Relaxed point defects in Bi7Ta3O18 (P1)

Each is one defect in a periodic cell, named by the atoms that it adds and removes. Nearby atoms may have rearranged, and its site needn't be the most stable one. Unless it was free, the lattice is the bulk crystal's, which may come from another functional.

Mg in place of one Bi atom (Bi27MgO72Ta12, atomic moments summing to 0.9 μB), loosely relaxed in r2SCAN:
112
Lattice="-6.6452 -7.6147 0.0371 -6.6654 7.6114 0.032 1.1461 3.792 -16.2097" pbc="T T T"
Bi -5.518 -3.775 -16.124
Bi -8.96 1.884 -16.123
Bi -2.407 1.861 -16.131
Bi -5.529 3.743 -16.134
Bi -9.047 5.703 -16.067
Bi -2.283 5.688 -16.14
O -7.16 -0.023 -15.407
O -4.414 5.964 -15.285
O -7.296 7.589 -15.277
O -4.414 9.219 -15.288
O -4.41 -1.611 -15.219
O -4.422 1.56 -15.228
O -7.91 3.837 -15.177
O -1.247 3.762 -15.217
O -2.305 5.996 -13.791
O -8.957 1.584 -13.745
O -2.308 1.592 -13.707
O -8.967 5.985 -13.678
O -10.56 3.787 -13.562
O -3.905 3.789 -13.602
Bi -7.442 -0.012 -13.346
Ta -4.338 -1.918 -13.202
Ta -10.98 1.881 -13.209
Ta -4.346 1.881 -13.224
Ta -4.331 5.694 -13.248
Bi -7.499 7.603 -13.215
O -6.197 -2.329 -13.089
O -6.206 2.289 -13.114
Bi -7.918 3.805 -13.079
Bi -1.259 3.764 -13.118
O -6.197 5.302 -13.093
O -6.208 9.879 -13.117
O -4.744 7.594 -13.02
O -4.743 -0.016 -12.949
O -3.722 -2.108 -11.365
O -10.387 2.056 -11.361
O -3.74 2.086 -11.371
O -3.708 5.524 -11.403
O -2.735 -0.009 -9.751
O -9.384 -0.009 -9.715
O -7.935 2.294 -9.656
O -1.265 2.272 -9.671
Bi -6.268 3.817 -9.678
Bi -6.206 -3.782 -9.633
O -7.918 -2.286 -9.605
O -7.943 5.314 -9.597
Ta -3.154 5.706 -9.554
Ta -3.155 -1.905 -9.516
Bi -6.643 -0.037 -9.515
Ta -9.792 1.898 -9.518
Ta -3.137 1.904 -9.547
Bi -6.659 7.633 -9.516
O -3.562 3.802 -9.15
O -5.183 -1.631 -9.06
O -10.245 3.793 -9.133
O -5.183 5.989 -9.063
O -11.821 1.593 -9.009
O -5.171 1.594 -9.032
O -6.307 3.769 -7.585
O -6.201 -3.836 -7.534
O -9.75 -1.61 -7.467
O -3.123 -1.636 -7.476
O -9.749 1.629 -7.465
O -3.087 1.601 -7.496
O -6.836 -0.013 -7.443
O -6.84 7.696 -7.443
Bi -5.209 1.894 -6.71
Bi -5.171 5.684 -6.651
Bi -11.828 1.868 -6.638
Bi -8.636 3.801 -6.563
Bi -1.998 3.799 -6.596
Bi -5.141 -1.916 -6.532
Bi -8.692 -0.059 -6.095
Bi -2.038 0.057 -6.116
O -4.113 3.817 -5.877
O -10.704 3.828 -5.627
O -10.919 -0.081 -5.406
O -4.251 -0.015 -5.422
O -8.124 -2.198 -5.176
O -1.484 2.199 -5.189
O -7.943 2.257 -5.192
O -7.971 5.361 -5.186
O -5.762 -2.257 -3.734
O -7.423 0 -3.714
O -0.772 -0.005 -3.731
O -5.758 -5.391 -3.645
O -5.723 5.378 -3.552
O -5.713 2.216 -3.519
Bi -4.288 -3.814 -3.275
Ta -7.649 1.912 -3.257
Bi -4.154 3.802 -3.326
Ta -7.66 5.688 -3.252
Ta -7.688 -1.916 -3.178
Bi -11.191 0.005 -3.184
Bi -4.536 -0.013 -3.199
Ta -1.04 1.906 -3.192
O -3.006 -1.711 -2.996
O -9.668 1.692 -3.005
O -8.024 -3.81 -2.865
O -2.951 1.504 -2.856
O -9.592 -1.523 -2.83
O -7.923 3.798 -2.743
O -7.233 -5.939 -1.278
O -7.185 -1.658 -1.328
O -7.33 1.513 -1.328
O -7.316 6.089 -1.331
O -4.665 -3.791 -1.125
O -4.381 3.817 -1.101
O -11.233 0.018 -0.691
O -4.577 -0.03 -0.711
Bi -6.609 3.797 -0.392
Mg -6.459 -3.839 -0.076

F in place of one O atom (Bi28FO71Ta12, charge +1), loosely relaxed in r2SCAN:
112
Lattice="-6.6452 -7.6147 0.0371 -6.6654 7.6114 0.032 1.1461 3.792 -16.2097" pbc="T T T"
Bi -2.424 5.7 -15.964
Bi -9.115 1.856 -15.937
Bi -2.358 1.965 -15.854
Bi -8.988 5.623 -15.84
O -4.495 -1.627 -15.211
O -7.314 -0.029 -15.183
O -4.472 1.565 -15.195
O -4.547 5.954 -15.226
O -7.348 7.587 -15.153
O -4.537 9.204 -15.204
O -7.955 3.829 -15.003
O -1.315 3.786 -15.037
O -2.448 6.019 -13.705
O -9.095 1.565 -13.639
O -2.413 1.625 -13.621
O -10.778 3.782 -13.578
O -4.128 3.787 -13.613
O -9.078 5.961 -13.619
Ta -4.443 -1.934 -13.111
Bi -7.579 -0.016 -13.105
Ta -11.12 1.887 -13.117
Ta -4.469 1.887 -13.146
Ta -4.447 5.677 -13.122
Bi -7.542 7.595 -13.094
O -6.354 2.235 -12.99
O -6.361 9.853 -12.953
O -6.33 -2.289 -12.935
O -4.875 -0.022 -12.929
Bi -7.971 3.791 -12.894
Bi -1.32 3.782 -12.925
O -6.339 5.325 -12.888
O -4.917 7.59 -12.943
O -3.765 -2.153 -11.365
O -3.849 2.123 -11.352
O -3.734 5.466 -11.393
O -10.472 2.114 -11.331
O -9.435 0.002 -9.789
O -2.801 0.002 -9.816
O -7.968 2.319 -9.699
O -1.327 2.327 -9.75
Bi -6.214 -3.719 -9.638
O -7.949 -2.289 -9.645
Bi -6.201 3.895 -9.643
O -7.96 5.334 -9.626
Ta -3.183 -1.882 -9.451
Bi -6.634 -0.018 -9.506
Ta -9.795 1.901 -9.499
Ta -3.15 1.903 -9.526
Ta -3.186 5.738 -9.459
Bi -6.657 7.579 -9.527
O -5.206 5.994 -9.173
O -5.203 -1.624 -9.12
O -10.253 3.804 -9.079
O -3.609 3.811 -9.114
O -11.835 1.558 -8.98
O -5.185 1.577 -8.996
O -6.327 3.757 -7.552
O -6.32 -3.871 -7.544
O -9.679 -1.567 -7.481
O -3.041 -1.575 -7.501
O -9.709 1.595 -7.479
O -3.048 1.598 -7.509
O -6.873 0.061 -7.421
O -6.89 7.703 -7.44
Bi -11.959 1.81 -6.711
Bi -5.302 1.851 -6.694
Bi -8.6 3.795 -6.694
Bi -1.987 3.797 -6.705
Bi -5.363 -2.01 -6.244
Bi -8.755 -0.02 -6.175
Bi -2.1 -0.014 -6.21
Bi -5.369 5.573 -6.172
O -10.652 3.814 -5.664
O -4.022 3.796 -5.68
O -4.368 -0.05 -5.452
O -7.725 -2.213 -5.379
O -11.025 -0.063 -5.412
O -7.7 5.382 -5.384
O -7.674 2.298 -5.338
O -1.106 2.287 -5.337
O -5.551 -2.281 -3.91
O -5.546 5.356 -3.869
O -7.107 0.001 -3.796
O -7.131 7.625 -3.788
O -5.541 -5.399 -3.58
O -5.529 2.19 -3.572
Bi -4.002 -3.86 -3.505
Ta -7.505 1.89 -3.392
Ta -0.867 1.896 -3.408
Ta -7.539 -1.902 -3.343
O -2.746 -1.528 -3.305
Bi -4.439 0.035 -3.269
O -9.432 1.538 -3.322
Bi -4.015 3.749 -3.323
Ta -7.549 5.715 -3.342
O -9.394 -1.507 -3.211
Bi -11.082 0.043 -3.237
O -2.79 1.53 -3.231
O -7.816 -3.799 -2.889
O -7.794 3.81 -2.904
O -7.015 -1.596 -1.488
O -7.071 6.052 -1.483
O -7.222 -6.002 -1.376
O -7.248 1.567 -1.41
F -4.448 -3.763 -1.078
O -4.472 3.829 -1.009
O -4.566 0.005 -0.56
O -11.222 -0.004 -0.522
Bi -6.656 3.76 -0.385
Bi -6.706 -3.863 -0.301
Bi -6.658 -7.597 0.033
Bi -6.674 -0.004 0.018

F in place of one O atom (Bi28FO71Ta12, charge -1), loosely relaxed in r2SCAN:
112
Lattice="-6.6452 -7.6147 0.0371 -6.6654 7.6114 0.032 1.1461 3.792 -16.2097" pbc="T T T"
Bi -8.991 1.79 -15.938
Bi -2.2 2.006 -15.874
Bi -8.853 5.603 -15.87
Bi -2.324 5.766 -15.948
O -4.335 -1.651 -15.287
O -4.303 1.57 -15.276
O -7.536 -0.018 -15.219
O -4.466 5.988 -15.22
O -4.458 9.197 -15.214
O -7.841 3.789 -15.015
O -1.193 3.847 -15.022
O -7.18 7.584 -15.025
O -2.389 5.974 -13.653
O -9.036 1.621 -13.605
O -2.316 1.623 -13.59
O -10.708 3.787 -13.611
O -4.058 3.789 -13.65
O -8.981 5.975 -13.596
Ta -4.353 -1.924 -13.189
Bi -7.525 -0.009 -13.157
Ta -4.377 1.877 -13.24
Ta -11.061 1.893 -13.119
O -6.274 2.216 -13.099
Ta -4.397 5.676 -13.131
O -6.254 -2.255 -13.016
O -4.784 -0.019 -13.01
Bi -7.497 7.591 -13.011
Bi -7.899 3.754 -12.925
Bi -1.232 3.832 -12.931
O -6.273 5.317 -12.887
O -4.814 7.595 -12.92
O -6.286 9.877 -12.928
O -3.754 -2.146 -11.4
O -3.851 2.118 -11.393
O -3.717 5.442 -11.384
O -10.425 2.142 -11.334
O -2.871 0.004 -9.802
O -9.516 0.006 -9.746
O -1.394 2.314 -9.691
Bi -6.266 -3.771 -9.581
O -8.01 -2.266 -9.571
Ta -3.24 1.905 -9.562
O -8.047 2.323 -9.595
Bi -6.325 3.888 -9.618
O -8.047 5.311 -9.596
Ta -3.263 -1.883 -9.477
Bi -6.732 -0.036 -9.52
Ta -9.901 1.903 -9.456
Ta -3.265 5.732 -9.456
Bi -6.701 7.632 -9.465
O -5.266 -1.614 -9.176
O -5.271 6.001 -9.203
O -10.36 3.812 -9.076
O -3.673 3.806 -9.115
O -11.908 1.607 -9.044
O -5.25 1.578 -9.025
O -6.414 -3.851 -7.494
O -9.802 -1.584 -7.454
O -3.147 -1.588 -7.496
O -3.149 1.597 -7.512
O -6.373 3.775 -7.523
O -6.939 0.057 -7.447
O -9.817 1.598 -7.43
O -6.939 7.631 -7.398
Bi -2.087 3.81 -6.754
Bi -5.312 1.844 -6.71
Bi -8.721 3.788 -6.652
Bi -11.98 1.923 -6.391
Bi -5.367 -1.999 -6.248
Bi -8.817 -0.007 -6.18
Bi -2.152 -0.031 -6.219
Bi -5.429 5.609 -6.189
O -4.126 -3.807 -5.789
O -4.128 3.784 -5.729
O -11.008 -0.051 -5.358
O -4.391 -0.035 -5.433
O -1.252 2.286 -5.375
O -7.893 -2.263 -5.336
O -7.933 2.266 -5.255
O -7.832 5.365 -5.341
O -5.627 -2.209 -3.959
O -5.607 -5.468 -3.936
O -0.596 -0.015 -3.917
O -5.602 5.362 -3.888
O -7.259 0.003 -3.818
O -5.619 2.164 -3.616
Ta -0.941 1.863 -3.471
Ta -7.626 -1.89 -3.382
Bi -4.121 3.737 -3.353
Ta -7.626 1.896 -3.333
Ta -7.641 5.707 -3.317
Bi -4.247 -3.843 -3.159
Bi -11.141 0.011 -3.157
Bi -4.515 0.027 -3.239
O -2.83 1.513 -3.169
O -9.479 -1.534 -3.075
O -2.821 -1.531 -3.134
O -9.515 1.515 -3.012
O -7.789 -3.821 -2.88
O -7.749 3.808 -2.901
O -6.991 -6.051 -1.543
O -6.971 -1.583 -1.545
O -7.026 6.093 -1.509
O -7.194 1.551 -1.379
O -4.447 3.818 -1.038
F -9.718 3.867 -1.01
Bi -6.435 -3.85 -0.704
O -11.123 0.001 -0.589
O -4.478 -0.006 -0.633
Bi -6.647 3.764 -0.354
Bi -6.559 -0.047 0.004
Bi -13.184 0.054 0.045

F in place of one O atom (Bi28FO71Ta12, charge +1), relaxed in HSE06:
112
Lattice="-6.6452 -7.6147 0.0371 -6.6654 7.6114 0.032 1.1461 3.792 -16.2097" pbc="T T T"
Bi -2.442 5.687 -15.957
Bi -9.128 1.865 -15.93
Bi -2.379 1.977 -15.849
Bi -9.005 5.595 -15.826
O -4.494 -1.638 -15.213
O -7.299 -0.039 -15.182
O -4.472 1.575 -15.191
O -4.539 5.95 -15.23
O -7.349 7.575 -15.153
O -4.531 9.21 -15.209
O -7.952 3.822 -15.017
O -1.323 3.775 -15.039
O -9.09 1.551 -13.651
O -2.445 6.02 -13.712
O -2.409 1.611 -13.631
O -4.107 3.783 -13.575
O -9.078 5.965 -13.631
O -10.759 3.777 -13.545
Ta -4.426 -1.938 -13.109
Bi -7.58 -0.021 -13.123
Ta -11.102 1.884 -13.119
Ta -4.456 1.883 -13.144
Ta -4.43 5.675 -13.122
Bi -7.537 7.589 -13.107
O -4.857 -0.027 -12.957
O -6.337 2.228 -12.999
O -4.899 7.588 -12.973
O -6.343 9.847 -12.977
O -6.311 -2.292 -12.945
Bi -7.927 3.787 -12.924
Bi -1.274 3.777 -12.942
O -6.321 5.323 -12.92
O -3.758 -2.121 -11.366
O -3.743 5.506 -11.387
O -10.474 2.071 -11.33
O -3.847 2.079 -11.348
O -2.811 0.001 -9.777
O -9.453 0.001 -9.749
O -7.987 2.319 -9.683
O -1.343 2.326 -9.726
Bi -6.25 -3.701 -9.617
O -7.966 -2.278 -9.626
Bi -6.24 3.912 -9.624
O -7.974 5.344 -9.615
Bi -6.632 -0.018 -9.498
Ta -9.804 1.903 -9.498
Ta -3.158 1.904 -9.525
Ta -3.204 5.735 -9.453
Bi -6.656 7.577 -9.517
Ta -3.199 -1.883 -9.447
O -5.222 5.991 -9.17
O -5.215 -1.625 -9.141
O -10.262 3.804 -9.105
O -3.619 3.811 -9.136
O -11.838 1.547 -8.971
O -5.187 1.566 -8.986
O -6.319 -3.88 -7.532
O -9.686 -1.572 -7.48
O -3.046 -1.579 -7.503
O -9.725 1.601 -7.473
O -3.063 1.602 -7.503
O -6.337 3.745 -7.543
O -6.88 0.082 -7.428
O -6.901 7.72 -7.446
Bi -11.973 1.789 -6.734
Bi -5.307 1.828 -6.719
Bi -8.592 3.795 -6.665
Bi -1.994 3.797 -6.671
Bi -5.372 -2.017 -6.195
Bi -8.769 -0.023 -6.203
Bi -2.12 -0.016 -6.239
Bi -5.363 5.559 -6.14
O -4.013 3.813 -5.656
O -10.642 3.838 -5.628
O -4.374 -0.05 -5.452
O -7.714 -2.211 -5.383
O -11.028 -0.069 -5.415
O -7.682 5.381 -5.387
O -7.673 2.3 -5.334
O -1.114 2.285 -5.336
O -5.55 -2.271 -3.916
O -5.544 5.359 -3.867
O -7.112 0.011 -3.785
O -7.132 7.631 -3.772
O -5.54 -5.4 -3.594
O -5.528 2.196 -3.554
Bi -4.018 -3.859 -3.48
Ta -7.501 1.895 -3.395
Ta -0.861 1.904 -3.418
Ta -7.543 -1.893 -3.345
O -2.735 -1.521 -3.325
Bi -4.408 0.047 -3.29
Bi -11.057 0.062 -3.265
O -9.429 1.559 -3.325
Bi -4.023 3.747 -3.323
Ta -7.549 5.723 -3.346
O -9.386 -1.496 -3.224
O -2.782 1.543 -3.234
O -7.801 -3.791 -2.92
O -7.783 3.817 -2.928
O -7.027 -1.584 -1.502
O -7.077 6.051 -1.492
O -7.213 -5.993 -1.387
O -7.251 1.577 -1.415
F -4.436 -3.794 -1.036
O -4.48 3.827 -0.992
O -4.571 0.008 -0.561
O -11.232 -0.013 -0.522
Bi -6.656 3.755 -0.369
Bi -6.693 -3.873 -0.284
Bi -6.674 -0.002 -0.018
Bi -0.016 0.022 -0.041

F in place of one O atom (Bi28FO71Ta12, charge -1), loosely relaxed in HSE06:
112
Lattice="-6.6452 -7.6147 0.0371 -6.6654 7.6114 0.032 1.1461 3.792 -16.2097" pbc="T T T"
Bi -9.017 1.78 -15.923
Bi -2.207 2.027 -15.867
Bi -8.868 5.581 -15.862
Bi -2.35 5.771 -15.936
O -4.32 -1.68 -15.289
O -4.292 1.606 -15.276
O -7.598 -0.015 -15.238
O -4.463 5.986 -15.212
O -4.455 9.195 -15.207
O -7.86 3.779 -15.013
O -1.205 3.853 -15.016
O -7.168 7.579 -15.031
O -9.035 1.607 -13.597
O -2.311 1.615 -13.596
O -10.693 3.783 -13.567
O -4.046 3.79 -13.602
O -8.974 5.975 -13.599
O -2.393 5.982 -13.65
Ta -4.337 -1.923 -13.191
Bi -7.531 -0.008 -13.186
Ta -4.363 1.873 -13.243
Ta -11.051 1.89 -13.116
O -6.258 2.207 -13.113
Ta -4.389 5.676 -13.12
O -6.236 -2.251 -13.028
O -4.764 -0.021 -13.045
Bi -7.493 7.585 -13.03
Bi -7.858 3.744 -12.943
Bi -1.189 3.837 -12.939
O -6.263 5.315 -12.901
O -4.804 7.594 -12.942
O -6.271 9.879 -12.945
O -3.753 -2.106 -11.395
O -3.848 2.074 -11.388
O -3.728 5.484 -11.37
O -10.442 2.097 -11.322
O -2.875 0.003 -9.757
O -9.527 0.009 -9.701
O -1.409 2.316 -9.681
Bi -6.295 -3.765 -9.558
O -8.019 -2.258 -9.554
Ta -3.243 1.906 -9.56
O -8.068 2.331 -9.584
Bi -6.354 3.906 -9.596
O -8.061 5.319 -9.578
Ta -3.274 -1.881 -9.472
Bi -6.72 -0.04 -9.505
Ta -9.911 1.907 -9.455
Bi -6.681 7.638 -9.452
Ta -3.271 5.732 -9.445
O -5.273 -1.616 -9.173
O -5.276 5.997 -9.188
O -10.371 3.815 -9.099
O -3.676 3.807 -9.136
O -11.913 1.613 -9.006
O -5.25 1.573 -9.015
O -6.414 -3.851 -7.481
O -3.158 -1.594 -7.49
O -3.159 1.607 -7.504
O -6.368 3.766 -7.514
O -9.804 -1.591 -7.447
O -6.937 0.074 -7.448
O -9.824 1.608 -7.419
O -6.949 7.634 -7.404
Bi -5.31 1.838 -6.731
Bi -2.088 3.813 -6.729
Bi -8.706 3.787 -6.622
Bi -11.952 1.935 -6.429
Bi -2.151 -0.036 -6.25
Bi -5.349 -2.01 -6.232
Bi -8.822 -0.011 -6.204
Bi -5.422 5.597 -6.166
O -4.124 -3.817 -5.805
O -4.118 3.801 -5.711
O -11.003 -0.053 -5.371
O -4.387 -0.042 -5.438
O -1.261 2.294 -5.372
O -7.889 -2.261 -5.336
O -7.823 5.367 -5.344
O -7.932 2.265 -5.244
O -5.627 -2.21 -3.968
O -5.61 -5.475 -3.939
O -0.597 -0.015 -3.909
O -5.601 5.359 -3.892
O -7.254 0.004 -3.802
O -5.614 2.164 -3.609
Ta -0.928 1.858 -3.493
Ta -7.62 -1.884 -3.392
Bi -4.482 0.037 -3.261
Ta -7.618 1.9 -3.323
Bi -4.138 3.731 -3.348
Ta -7.64 5.707 -3.317
O -2.81 -1.526 -3.165
Bi -11.11 0.022 -3.185
O -2.818 1.522 -3.182
Bi -4.294 -3.851 -3.148
O -9.467 -1.534 -3.102
O -9.497 1.509 -3.026
O -7.77 -3.82 -2.893
O -7.752 3.81 -2.91
O -6.999 -6.042 -1.554
O -6.974 -1.59 -1.554
O -7.032 6.094 -1.522
O -7.182 1.556 -1.384
O -4.446 3.814 -1.022
F -9.798 3.863 -0.992
Bi -6.456 -3.858 -0.758
O -11.133 0.004 -0.604
O -4.49 -0.008 -0.633
Bi -6.635 3.752 -0.327
Bi -6.557 -0.06 -0.026
Bi -13.182 0.066 0.006

F in place of one O atom (Bi28FO71Ta12, atomic moments summing to 0.7 μB), loosely relaxed in HSE06:
112
Lattice="-6.6452 -7.6147 0.0371 -6.6654 7.6114 0.032 1.1461 3.792 -16.2097" pbc="T T T"
Bi -2.394 5.744 -15.969
Bi -9.061 1.795 -15.947
Bi -2.388 1.983 -15.854
Bi -9.026 5.6 -15.841
O -7.54 0.004 -15.616
O -4.517 -1.644 -15.177
O -4.476 1.59 -15.161
O -4.539 5.967 -15.221
O -4.528 9.181 -15.207
O -1.281 3.783 -15.051
O -7.331 7.599 -15.139
O -7.917 3.836 -15.039
O -9.056 1.553 -13.688
O -2.412 6.032 -13.731
O -2.376 1.632 -13.617
O -10.716 3.767 -13.551
O -4.052 3.8 -13.57
O -9.046 5.952 -13.625
Ta -4.408 -1.936 -13.103
Bi -7.561 -0.014 -13.06
Ta -11.08 1.88 -13.137
Ta -4.434 1.888 -13.139
Ta -4.406 5.682 -13.127
Bi -7.54 7.596 -13.11
O -6.288 2.269 -12.955
Bi -1.27 3.778 -12.96
O -4.871 7.59 -12.959
O -6.31 9.854 -12.961
O -6.264 -2.319 -12.879
O -4.723 -0.022 -12.883
Bi -7.923 3.799 -12.948
O -6.289 5.321 -12.906
O -3.703 -2.163 -11.36
O -3.712 5.512 -11.378
O -10.435 2.063 -11.334
O -3.81 2.121 -11.333
O -2.816 -0.004 -9.771
O -9.46 -0.002 -9.683
O -1.341 2.316 -9.697
Bi -6.267 -3.705 -9.617
O -7.967 -2.278 -9.591
O -7.99 2.321 -9.644
Bi -6.264 3.894 -9.618
O -7.971 5.342 -9.591
Ta -3.211 -1.89 -9.452
Bi -6.678 -0.031 -9.506
Ta -9.817 1.902 -9.501
Ta -3.167 1.9 -9.519
Bi -6.671 7.567 -9.51
Ta -3.218 5.727 -9.449
O -5.217 -1.626 -9.169
O -5.224 5.989 -9.168
O -10.266 3.797 -9.082
O -3.613 3.808 -9.106
O -11.839 1.539 -8.973
O -5.193 1.557 -8.991
O -6.325 -3.872 -7.535
O -9.701 -1.596 -7.451
O -3.055 -1.585 -7.496
O -3.074 1.593 -7.484
O -6.344 3.741 -7.537
O -6.89 0.07 -7.406
O -9.737 1.603 -7.449
O -6.91 7.708 -7.442
Bi -11.977 1.788 -6.728
Bi -5.33 1.8 -6.721
Bi -8.607 3.782 -6.66
Bi -2.013 3.792 -6.68
Bi -5.4 -2.031 -6.186
Bi -8.791 -0.019 -6.194
Bi -2.142 -0.037 -6.238
Bi -5.37 5.554 -6.15
O -4.016 3.813 -5.652
O -10.662 3.821 -5.63
O -4.391 -0.055 -5.453
O -7.696 -2.24 -5.375
O -11.058 -0.058 -5.42
O -7.688 5.378 -5.385
O -7.682 2.281 -5.335
O -1.093 2.298 -5.323
O -5.548 -2.273 -3.892
O -5.556 5.342 -3.864
O -7.114 -0.001 -3.775
O -7.125 7.627 -3.759
O -5.541 2.198 -3.556
O -5.537 -5.407 -3.543
Bi -4.007 -3.866 -3.473
Ta -7.504 1.89 -3.378
Ta -0.869 1.893 -3.42
Ta -7.547 -1.893 -3.343
O -9.395 -1.515 -3.255
O -2.738 -1.517 -3.33
Bi -4.415 0.033 -3.276
O -9.438 1.548 -3.33
Bi -4.037 3.747 -3.322
Ta -7.549 5.714 -3.339
Bi -11.074 0.064 -3.247
O -2.785 1.535 -3.248
O -7.788 -3.799 -2.888
O -7.808 3.81 -2.938
O -7.078 -1.598 -1.48
O -7.083 6.048 -1.491
O -7.262 -5.995 -1.37
O -7.263 1.555 -1.423
F -4.357 -3.764 -1.052
O -4.504 3.824 -1.009
O -4.575 -0.045 -0.61
O -11.242 0.074 -0.588
Bi -6.771 -3.873 -0.375
Bi -6.653 3.77 -0.335
Bi -6.63 -7.586 0.005
Bi -6.647 0 -0.005

W in place of one Ta atom (Bi28O72Ta11W, charge +1), loosely relaxed in r2SCAN:
112
Lattice="-6.6452 -7.6147 0.0371 -6.6654 7.6114 0.032 1.1461 3.792 -16.2097" pbc="T T T"
Bi -5.466 -3.768 -16.153
Bi -2.402 1.885 -15.975
Bi -2.353 5.676 -15.959
Bi -9.049 1.873 -15.935
Bi -9.007 5.681 -15.931
O -4.523 -1.691 -15.248
O -7.335 -0.02 -15.18
O -4.492 1.591 -15.221
O -4.517 5.971 -15.236
O -7.338 7.581 -15.182
O -4.496 9.201 -15.221
O -7.927 3.812 -15.052
O -1.26 3.814 -15.081
O -2.418 1.595 -13.68
O -9.091 6.001 -13.674
O -2.427 5.994 -13.696
O -9.071 1.594 -13.633
O -10.757 3.783 -13.593
O -4.097 3.788 -13.626
Ta -4.448 1.891 -13.167
Ta -4.419 -1.935 -13.122
Bi -7.559 -0.011 -13.119
Ta -11.103 1.885 -13.134
Ta -4.431 5.68 -13.129
Bi -7.568 7.599 -13.122
O -4.852 -0.023 -12.968
O -6.331 2.238 -12.998
Bi -7.956 3.786 -12.956
Bi -1.297 3.79 -12.985
O -4.865 7.591 -12.954
O -6.342 9.847 -13.002
O -6.306 -2.287 -12.934
O -6.317 5.325 -12.943
O -3.739 -2.151 -11.378
O -3.829 2.117 -11.366
O -3.754 5.47 -11.375
O -10.485 2.118 -11.329
O -2.808 0.006 -9.797
O -9.464 0.003 -9.75
O -7.992 2.319 -9.692
O -1.336 2.32 -9.718
Bi -6.243 -3.715 -9.631
O -7.97 -2.272 -9.595
Bi -6.261 3.897 -9.641
O -7.978 5.342 -9.62
Ta -3.207 -1.877 -9.45
Bi -6.667 -0.024 -9.512
Ta -9.824 1.908 -9.503
Ta -3.167 1.909 -9.538
Ta -3.221 5.732 -9.459
Bi -6.673 7.59 -9.517
O -5.218 -1.618 -9.153
O -10.269 3.809 -9.067
O -3.618 3.809 -9.105
O -5.231 5.992 -9.14
O -11.847 1.569 -8.963
O -5.198 1.573 -9.005
O -6.338 -3.861 -7.535
O -9.738 -1.583 -7.451
O -3.058 -1.58 -7.495
O -9.722 1.622 -7.457
O -3.082 1.604 -7.499
O -6.358 3.757 -7.543
O -6.908 0.084 -7.436
O -6.919 7.69 -7.44
Bi -11.972 1.833 -6.678
Bi -5.317 1.839 -6.727
Bi -8.685 3.79 -6.661
Bi -2.009 3.795 -6.701
Bi -5.37 -2.034 -6.188
Bi -8.783 -0.023 -6.184
Bi -2.122 -0.006 -6.213
Bi -5.354 5.584 -6.222
O -10.716 3.798 -5.669
O -4.054 3.816 -5.704
O -7.74 -2.229 -5.354
O -11.021 -0.064 -5.403
O -4.376 -0.048 -5.432
O -7.79 2.306 -5.273
O -1.12 2.274 -5.336
O -7.768 5.388 -5.299
O -5.563 -2.263 -3.867
O -5.614 5.353 -3.867
O -7.149 0.013 -3.782
O -7.182 7.583 -3.805
O -5.562 -5.415 -3.574
O -5.564 2.186 -3.54
Ta -7.55 1.873 -3.367
Ta -0.887 1.886 -3.404
Bi -4.047 -3.872 -3.325
Ta -7.564 -1.912 -3.331
Bi -4.494 0.09 -3.262
Bi -4.036 3.754 -3.315
W -7.551 5.709 -3.343
O -9.421 -1.518 -3.178
O -2.668 -1.52 -3.21
Bi -11.106 0.018 -3.212
O -9.468 1.54 -3.155
O -2.818 1.549 -3.223
O -7.826 -3.812 -2.894
O -7.799 3.868 -2.933
O -7.018 6.059 -1.596
O -7.037 -1.571 -1.49
O -7.226 -6.057 -1.412
O -7.253 1.608 -1.386
O -4.45 -3.773 -1.05
O -4.448 3.828 -1.05
O -11.204 0 -0.586
O -4.558 0.012 -0.611
Bi -6.609 -3.833 -0.378
Bi -6.608 3.746 -0.359
Bi -6.654 0.012 0.036
